Relaxed structures from a DFT study of Au on Si's site at the 90° Shockley partial in Si (Fd-3m)

They can include metastable forms and reference structures, such as a clean host or a free molecule. Learned potentials proposed many of the starting structures, and made any amorphous part.

The defect in the dipole's cell (AuSi575, net moment 1 μB), relaxed in r2SCAN:
576
Lattice="18.8602 -18.9094 0.0129 21.0645 18.9094 -0.0214 0 0 15.3992" pbc="T T T"
Si 19.637 -16.15 0.024
Si 21.826 -15.35 0.023
Si 15.068 -12.988 0.021
Si 21.734 -12.993 0.016
Si 17.291 -12.199 0.02
Si 23.919 -12.167 0.013
Si 10.55 -9.864 0.019
Si 17.261 -9.834 0.014
Si 23.892 -9.827 0.007
Si 19.487 -9.051 0.012
Si 19.519 -6.69 0.011
Si 28.323 -5.96 0.012
Si 8.258 -5.883 0.013
Si 15.07 -5.894 0.006
Si 21.747 -5.901 0.006
Si 28.353 -3.625 0.005
Si 8.183 -3.51 0.002
Si 15.169 -3.528 0.004
Si 21.855 -3.541 0.004
Si 3.675 -2.758 0.026
Si 17.443 -2.754 0.003
Si 17.744 -0.405 0.011
Si 36.609 -0.403 0.035
Si 1.079 0.398 0.04
Si 20.264 2.749 0.004
Si 7.34 2.79 0.004
Si 33.993 2.767 0.001
Si 13.746 2.895 0.017
Si 29.345 3.424 0.037
Si 22.515 3.543 0.001
Si 15.955 3.607 0.006
Si 36.225 3.556 0.009
Si 29.368 5.824 0.018
Si 16.016 5.942 0.009
Si 22.62 5.902 0.002
Si 31.613 6.644 0.004
Si 18.226 6.715 0.003
Si 24.865 6.676 0.004
Si 24.893 9.044 0.004
Si 11.641 9.062 -0.011
Si 18.245 9.063 0.009
Si 13.846 9.828 0.025
Si 27.129 9.827 0.015
Si 20.454 9.852 0.002
Si 20.417 12.209 0.004
Si 27.102 12.203 0.005
Si 15.994 12.987 0.019
Si 22.627 12.995 0.002
Si 22.53 15.354 0.004
Si 18.07 16.15 0.022
Si 34.751 -3.563 0.05
Si 30.553 -2.902 0.109
Si 3.345 -0.399 0.087
Si 7.63 0.427 0.075
Si 13.816 12.162 0.057
Si 13.351 0.613 0.263
Si 31.164 -0.682 0.463
Si 11.137 0.617 1.256
Si 11.719 -3.423 1.808
Si 27.693 -0.451 1.849
Au 33.225 -0.506 1.775
Si 10.579 2.868 1.761
Si 18.524 -15.344 1.95
Si 18.422 -12.987 1.942
Si 25.022 -12.962 1.924
Si 13.901 -12.247 1.947
Si 20.629 -12.197 1.939
Si 13.896 -9.857 1.934
Si 20.597 -9.841 1.934
Si 27.182 -9.825 1.905
Si 16.135 -9.058 1.942
Si 29.4 -9.103 1.925
Si 9.431 -9.04 1.945
Si 22.805 -9.043 1.934
Si 29.388 -6.785 1.929
Si 16.168 -6.682 1.942
Si 22.834 -6.691 1.93
Si 9.434 -6.636 1.933
Si 18.415 -5.904 1.937
Si 25.051 -5.912 1.921
Si 11.686 -5.822 1.871
Si 25.146 -3.559 1.919
Si 18.521 -3.54 1.938
Si 27.369 -2.8 1.943
Si 14.057 -2.7 1.908
Si 20.773 -2.749 1.926
Si 21.057 -0.398 1.908
Si 23.332 0.389 1.852
Si 37.7 0.405 1.936
Si 23.628 2.739 1.912
Si 4.074 2.76 1.938
Si 16.969 2.757 1.935
Si 32.753 3.398 1.947
Si 19.195 3.549 1.93
Si 25.923 3.486 1.905
Si 6.226 3.606 1.907
Si 12.713 3.731 1.921
Si 32.728 5.81 1.933
Si 19.298 5.905 1.928
Si 25.993 5.864 1.916
Si 12.735 6.038 1.93
Si 14.95 6.741 1.934
Si 21.522 6.698 1.926
Si 8.34 6.763 1.862
Si 28.268 9.026 1.937
Si 14.952 9.07 1.945
Si 21.554 9.059 1.928
Si 23.78 9.846 1.927
Si 17.149 9.856 1.932
Si 17.11 12.203 1.935
Si 23.753 12.211 1.929
Si 19.305 12.994 1.93
Si 25.977 13.008 1.93
Si 19.203 15.345 1.931
Si 21.391 16.144 1.926
Si 21.074 18.503 1.929
Si 16.32 -16.142 1.951
Si 31.579 -6.016 2.016
Si 4.83 -3.535 1.955
Si 33.678 -2.885 2.038
Si 7.054 -2.706 1.96
Si 14.531 -0.372 2.009
Si 4.476 0.413 2.007
Si 16.75 0.403 1.958
Si 30.42 2.628 2.009
Si 28.255 6.625 1.955
Si 31.521 -3.688 2.078
Si 6.79 -0.34 2.11
Si 29.944 0.291 2.262
Si 11.234 -0.341 3.465
Si 34.408 0.299 3.727
Si 26.563 0.361 3.735
Si 9.468 3.682 3.696
Si 26.086 -9.074 3.838
Si 12.776 -9.028 3.85
Si 26.088 -6.748 3.847
Si 12.792 -6.629 3.827
Si 21.853 -3.547 3.846
Si 24.082 -2.758 3.838
Si 10.658 -2.648 3.756
Si 24.33 -0.406 3.801
Si 34.014 2.667 3.837
Si 13.686 2.783 3.827
Si 22.528 3.54 3.837
Si 36.219 3.531 3.848
Si 22.631 5.904 3.844
Si 9.45 6.006 3.764
Si 24.878 6.681 3.838
Si 24.91 9.058 3.845
Si 27.145 12.252 3.849
Si 19.646 -16.146 3.876
Si 21.831 -15.343 3.874
Si 15.069 -13.01 3.865
Si 21.733 -12.993 3.865
Si 17.291 -12.211 3.866
Si 23.925 -12.196 3.858
Si 10.547 -9.866 3.867
Si 23.887 -9.854 3.855
Si 17.264 -9.846 3.861
Si 19.489 -9.058 3.859
Si 19.522 -6.698 3.856
Si 28.302 -6.05 3.853
Si 15.054 -5.868 3.865
Si 21.747 -5.903 3.853
Si 8.32 -5.803 3.866
Si 28.318 -3.745 3.864
Si 34.815 -3.619 3.917
Si 15.128 -3.491 3.869
Si 8.308 -3.388 3.857
Si 3.652 -2.766 3.871
Si 17.422 -2.741 3.864
Si 3.33 -0.405 3.876
Si 17.727 -0.392 3.918
Si 36.663 -0.412 3.866
Si 1.096 0.403 3.856
Si 13.432 0.426 3.901
Si 20 0.398 3.864
Si 27.003 2.693 3.859
Si 20.276 2.75 3.851
Si 7.295 2.892 3.859
Si 15.903 3.555 3.855
Si 29.364 5.811 3.906
Si 15.993 5.908 3.858
Si 31.61 6.641 3.859
Si 18.208 6.693 3.852
Si 11.642 6.771 3.852
Si 18.235 9.044 3.852
Si 11.637 9.091 3.858
Si 13.854 9.819 3.877
Si 20.444 9.84 3.854
Si 27.15 9.858 3.854
Si 13.837 12.144 3.906
Si 20.41 12.196 3.855
Si 16.022 12.948 3.88
Si 22.618 12.986 3.852
Si 22.515 15.343 3.851
Si 18.114 16.14 3.864
Si 30.45 -2.892 4.024
Si 29.343 3.406 3.955
Si 7.702 0.602 4.126
Si 29.946 -0.633 4.501
Si 9.906 0.606 5.127
Si 27.721 -0.611 5.499
Si 10.445 2.85 5.63
Si 11.708 -3.432 5.741
Si 33.472 -0.425 5.724
Si 23.32 0.402 5.748
Si 8.356 6.746 5.714
Si 16.312 -16.153 5.801
Si 18.515 -15.351 5.802
Si 18.417 -12.993 5.795
Si 25.022 -12.945 5.797
Si 13.942 -12.206 5.787
Si 20.625 -12.204 5.792
Si 13.915 -9.83 5.772
Si 20.588 -9.849 5.787
Si 27.193 -9.83 5.759
Si 22.796 -9.058 5.779
Si 29.399 -9.068 5.793
Si 9.428 -9.044 5.791
Si 16.15 -9.046 5.783
Si 16.181 -6.679 5.778
Si 22.817 -6.711 5.78
Si 29.398 -6.746 5.8
Si 9.431 -6.643 5.789
Si 31.603 -6.004 5.843
Si 18.425 -5.903 5.779
Si 25.027 -5.941 5.772
Si 11.679 -5.829 5.765
Si 4.816 -3.552 5.787
Si 25.089 -3.604 5.772
Si 18.534 -3.544 5.776
Si 27.297 -2.89 5.761
Si 33.713 -2.792 5.815
Si 7.025 -2.708 5.774
Si 14.017 -2.694 5.818
Si 20.785 -2.748 5.772
Si 21.076 -0.399 5.777
Si 4.315 0.407 5.829
Si 16.592 0.409 5.842
Si 37.76 0.404 5.769
Si 4.078 2.772 5.788
Si 16.957 2.751 5.782
Si 23.608 2.752 5.77
Si 19.192 3.542 5.772
Si 25.884 3.522 5.764
Si 32.871 3.499 5.777
Si 6.235 3.629 5.803
Si 12.659 3.582 5.754
Si 12.703 5.927 5.762
Si 19.296 5.902 5.776
Si 25.976 5.89 5.772
Si 32.788 5.876 5.773
Si 14.915 6.695 5.783
Si 21.524 6.689 5.771
Si 28.233 6.658 5.799
Si 14.936 9.035 5.798
Si 21.554 9.05 5.775
Si 28.258 9.046 5.784
Si 17.145 9.813 5.784
Si 23.78 9.833 5.772
Si 17.123 12.153 5.789
Si 23.749 12.198 5.773
Si 19.308 12.982 5.785
Si 25.97 12.993 5.773
Si 19.219 15.337 5.786
Si 21.406 16.144 5.783
Si 21.141 18.511 5.781
Si 31.586 -3.682 5.891
Si 6.524 -0.374 5.886
Si 14.269 -0.333 5.946
Si 30.647 2.669 5.871
Si 31.272 0.363 6.138
Si 9.809 -0.373 7.314
Si 26.773 0.331 7.507
Si 10.405 -2.68 7.6
Si 24.453 -0.41 7.622
Si 34.531 0.371 7.624
Si 9.464 3.673 7.589
Si 9.441 5.996 7.641
Si 19.647 -16.147 7.729
Si 21.833 -15.345 7.726
Si 15.073 -12.994 7.718
Si 21.74 -12.989 7.717
Si 17.294 -12.199 7.72
Si 23.924 -12.161 7.713
Si 10.549 -9.863 7.715
Si 17.262 -9.834 7.714
Si 23.898 -9.819 7.708
Si 12.784 -9.05 7.698
Si 19.487 -9.05 7.712
Si 26.106 -9.039 7.683
Si 12.813 -6.665 7.676
Si 19.518 -6.689 7.71
Si 26.126 -6.7 7.696
Si 8.255 -5.881 7.712
Si 15.07 -5.894 7.705
Si 21.746 -5.9 7.705
Si 28.338 -5.934 7.717
Si 28.383 -3.589 7.719
Si 34.811 -3.637 7.711
Si 8.181 -3.508 7.703
Si 15.168 -3.528 7.703
Si 21.85 -3.541 7.703
Si 3.68 -2.759 7.73
Si 17.443 -2.753 7.701
Si 24.084 -2.751 7.692
Si 17.745 -0.404 7.707
Si 36.738 -0.411 7.695
Si 19.986 0.4 7.684
Si 27.028 2.691 7.653
Si 34.022 2.705 7.714
Si 7.338 2.789 7.704
Si 20.263 2.751 7.701
Si 13.746 2.894 7.716
Si 29.338 3.428 7.725
Si 22.514 3.543 7.696
Si 15.956 3.605 7.705
Si 36.229 3.551 7.711
Si 29.364 5.826 7.711
Si 16.017 5.94 7.707
Si 22.618 5.903 7.701
Si 31.61 6.644 7.694
Si 11.646 6.737 7.682
Si 18.228 6.71 7.705
Si 24.863 6.676 7.7
Si 24.891 9.044 7.703
Si 11.643 9.058 7.689
Si 18.249 9.056 7.712
Si 13.849 9.821 7.724
Si 20.457 9.847 7.704
Si 27.127 9.828 7.711
Si 20.423 12.201 7.708
Si 27.1 12.204 7.704
Si 16.021 12.939 7.703
Si 22.632 12.992 7.704
Si 22.537 15.35 7.707
Si 18.106 16.133 7.706
Si 30.596 -2.859 7.843
Si 3.363 -0.398 7.798
Si 1.11 0.402 7.759
Si 7.624 0.426 7.778
Si 13.828 12.153 7.756
Si 13.351 0.612 7.962
Si 31.142 -0.613 8.322
Si 11.136 0.615 8.955
Si 33.333 -0.608 9.355
Si 11.719 -3.422 9.507
Si 23.32 0.391 9.55
Si 10.58 2.866 9.46
Si 18.423 -12.986 9.642
Si 25.023 -12.961 9.624
Si 13.896 -12.252 9.639
Si 20.63 -12.197 9.639
Si 13.892 -9.86 9.631
Si 20.597 -9.841 9.633
Si 27.185 -9.822 9.604
Si 16.132 -9.06 9.64
Si 29.404 -9.099 9.623
Si 9.429 -9.037 9.64
Si 22.805 -9.042 9.633
Si 29.399 -6.78 9.626
Si 16.166 -6.684 9.641
Si 22.832 -6.692 9.629
Si 9.433 -6.634 9.63
Si 18.412 -5.905 9.636
Si 25.047 -5.91 9.62
Si 11.686 -5.822 9.57
Si 25.137 -3.558 9.618
Si 18.517 -3.541 9.637
Si 33.745 -2.894 9.647
Si 27.353 -2.787 9.643
Si 14.058 -2.699 9.608
Si 20.767 -2.749 9.624
Si 21.048 -0.398 9.605
Si 27.599 -0.428 9.55
Si 37.719 0.406 9.642
Si 23.622 2.74 9.61
Si 4.076 2.76 9.641
Si 16.97 2.757 9.635
Si 32.732 3.39 9.622
Si 19.197 3.549 9.632
Si 25.915 3.489 9.602
Si 6.227 3.606 9.609
Si 12.714 3.728 9.621
Si 32.719 5.805 9.617
Si 19.298 5.905 9.633
Si 25.989 5.867 9.614
Si 12.736 6.035 9.629
Si 28.25 6.631 9.648
Si 14.952 6.736 9.633
Si 21.523 6.697 9.628
Si 8.341 6.765 9.562
Si 28.266 9.03 9.633
Si 14.955 9.062 9.644
Si 21.554 9.057 9.633
Si 17.152 9.85 9.637
Si 23.78 9.844 9.629
Si 17.116 12.193 9.642
Si 23.752 12.209 9.633
Si 19.308 12.989 9.633
Si 25.976 13.007 9.632
Si 19.209 15.339 9.632
Si 21.394 16.143 9.629
Si 21.086 18.502 9.642
Si 16.326 -16.144 9.65
Si 18.526 -15.343 9.652
Si 31.592 -6.017 9.714
Si 4.829 -3.536 9.66
Si 7.053 -2.707 9.664
Si 14.534 -0.372 9.708
Si 4.476 0.413 9.722
Si 16.754 0.403 9.658
Si 30.382 2.646 9.712
Si 31.573 -3.694 9.774
Si 6.79 -0.34 9.818
Si 29.795 0.338 9.961
Si 11.236 -0.341 11.164
Si 34.254 0.346 11.345
Si 9.47 3.681 11.396
Si 26.086 -9.074 11.536
Si 12.775 -9.028 11.547
Si 26.088 -6.747 11.544
Si 12.792 -6.629 11.526
Si 28.302 -6.048 11.545
Si 28.324 -3.741 11.547
Si 21.845 -3.549 11.545
Si 24.069 -2.759 11.536
Si 10.659 -2.648 11.456
Si 24.294 -0.404 11.51
Si 36.556 -0.412 11.499
Si 26.511 0.369 11.451
Si 33.984 2.71 11.519
Si 13.688 2.783 11.527
Si 22.529 3.539 11.54
Si 36.207 3.536 11.539
Si 22.631 5.903 11.547
Si 9.45 6.005 11.463
Si 31.603 6.645 11.546
Si 24.879 6.68 11.541
Si 11.643 6.77 11.55
Si 24.911 9.057 11.547
Si 19.643 -16.147 11.579
Si 21.83 -15.344 11.576
Si 15.063 -13.007 11.561
Si 21.731 -12.994 11.565
Si 17.287 -12.212 11.564
Si 23.924 -12.197 11.558
Si 10.545 -9.863 11.56
Si 23.887 -9.854 11.554
Si 17.261 -9.847 11.56
Si 19.486 -9.06 11.558
Si 19.519 -6.699 11.555
Si 15.054 -5.867 11.564
Si 21.742 -5.905 11.552
Si 8.321 -5.804 11.567
Si 34.804 -3.6 11.608
Si 15.128 -3.49 11.569
Si 8.309 -3.389 11.559
Si 3.646 -2.767 11.577
Si 17.422 -2.74 11.565
Si 3.318 -0.407 11.591
Si 17.729 -0.391 11.62
Si 1.076 0.401 11.579
Si 13.434 0.426 11.6
Si 20.002 0.398 11.568
Si 20.276 2.75 11.553
Si 26.983 2.697 11.562
Si 7.296 2.891 11.559
Si 15.905 3.555 11.556
Si 29.353 5.827 11.603
Si 15.994 5.907 11.559
Si 18.207 6.696 11.557
Si 18.232 9.049 11.562
Si 11.638 9.089 11.555
Si 13.857 9.81 11.574
Si 20.442 9.842 11.558
Si 27.151 9.857 11.555
Si 13.842 12.13 11.601
Si 20.405 12.199 11.562
Si 27.146 12.25 11.551
Si 16.013 12.965 11.574
Si 22.614 12.987 11.557
Si 22.507 15.344 11.558
Si 18.098 16.15 11.552
Si 30.46 -2.884 11.701
Si 29.316 3.431 11.653
Si 7.706 0.602 11.829
Si 29.886 -0.631 12.146
Si 9.91 0.607 12.827
Si 27.695 -0.625 13.19
Si 10.448 2.851 13.329
Si 11.71 -3.433 13.441
Si 27.286 -2.905 13.447
Si 33.386 -0.4 13.358
Si 8.356 6.745 13.413
Si 16.289 -16.151 13.495
Si 18.501 -15.359 13.498
Si 18.408 -12.998 13.493
Si 25.021 -12.946 13.496
Si 13.938 -12.203 13.485
Si 20.618 -12.21 13.491
Si 20.584 -9.854 13.486
Si 13.914 -9.827 13.472
Si 27.192 -9.833 13.456
Si 22.791 -9.063 13.478
Si 29.398 -9.071 13.489
Si 9.43 -9.047 13.491
Si 16.15 -9.045 13.482
Si 29.394 -6.751 13.491
Si 16.18 -6.678 13.478
Si 22.812 -6.716 13.477
Si 9.433 -6.646 13.488
Si 31.601 -6.014 13.529
Si 18.425 -5.904 13.48
Si 25.022 -5.949 13.468
Si 11.68 -5.831 13.465
Si 4.815 -3.553 13.487
Si 25.079 -3.612 13.464
Si 18.534 -3.545 13.477
Si 33.683 -2.762 13.504
Si 7.025 -2.71 13.475
Si 14.018 -2.694 13.518
Si 20.784 -2.75 13.475
Si 21.073 -0.4 13.487
Si 4.318 0.408 13.531
Si 16.593 0.408 13.543
Si 23.316 0.401 13.466
Si 37.625 0.392 13.459
Si 4.078 2.771 13.488
Si 16.957 2.751 13.483
Si 23.606 2.752 13.476
Si 19.192 3.541 13.474
Si 25.881 3.522 13.474
Si 32.842 3.53 13.463
Si 6.236 3.628 13.502
Si 12.661 3.584 13.454
Si 12.704 5.929 13.461
Si 19.296 5.901 13.477
Si 25.976 5.89 13.476
Si 32.776 5.898 13.467
Si 14.916 6.697 13.484
Si 21.525 6.689 13.473
Si 28.232 6.661 13.506
Si 14.935 9.037 13.5
Si 21.554 9.05 13.477
Si 28.259 9.047 13.487
Si 17.135 9.836 13.49
Si 23.78 9.833 13.474
Si 17.102 12.186 13.499
Si 23.748 12.199 13.474
Si 19.292 12.998 13.486
Si 25.97 12.992 13.474
Si 19.188 15.357 13.491
Si 21.384 16.149 13.487
Si 21.057 18.508 13.48
Si 31.575 -3.697 13.571
Si 6.527 -0.375 13.587
Si 14.269 -0.333 13.646
Si 30.621 2.693 13.555
Si 31.195 0.382 13.752
Si 9.814 -0.373 15.012
Si 26.809 0.32 15.222
Si 10.407 -2.681 15.299
Si 24.474 -0.413 15.332
Si 34.383 0.442 15.277
Si 9.465 3.675 15.288
Si 9.441 5.998 15.34
Si 12.785 -9.051 15.4
Si 26.098 -9.051 15.382
Si 12.814 -6.665 15.376
Si 26.114 -6.716 15.393
Si 24.092 -2.754 15.392
Si 19.984 0.399 15.39
Si 27.037 2.685 15.358
Si 11.646 6.74 15.381
